Relaxed crystal structures

CuHgSe2 (I-42d), relaxed in HSE06:
{"group": "I-42d", "cell": {"a": 5.854, "c": 11.418}, "sites": [["Cu", "4a", 0, 0, 0], ["Hg", "4b", 0, 0, 0.5], ["Se", "8d", 0.2111, 0.25, 0.125]]}

Cu2SeBr (I-42d), relaxed in HSE06:
{"group": "I-42d", "cell": {"a": 5.773, "c": 10.774}, "sites": [["Cu", "8d", 0.2219, 0.25, 0.125], ["Se", "4a", 0, 0, 0], ["Br", "4b", 0, 0, 0.5]]}

Cu2SeCl (I-42d), relaxed in HSE06:
{"group": "I-42d", "cell": {"a": 5.638, "c": 10.558}, "sites": [["Cu", "8d", 0.2377, 0.25, 0.125], ["Se", "4a", 0, 0, 0], ["Cl", "4b", 0, 0, 0.5]]}

CuHgS2 (I-42d), relaxed in HSE06:
{"group": "I-42d", "cell": {"a": 5.544, "c": 11.091}, "sites": [["Cu", "4a", 0, 0, 0], ["Hg", "4b", 0, 0, 0.5], ["S", "8d", 0.2078, 0.25, 0.125]]}

Cu2SBr (I-42d), relaxed in HSE06:
{"group": "I-42d", "cell": {"a": 5.644, "c": 10.424}, "sites": [["Cu", "8d", 0.1992, 0.25, 0.125], ["S", "4a", 0, 0, 0], ["Br", "4b", 0, 0, 0.5]]}
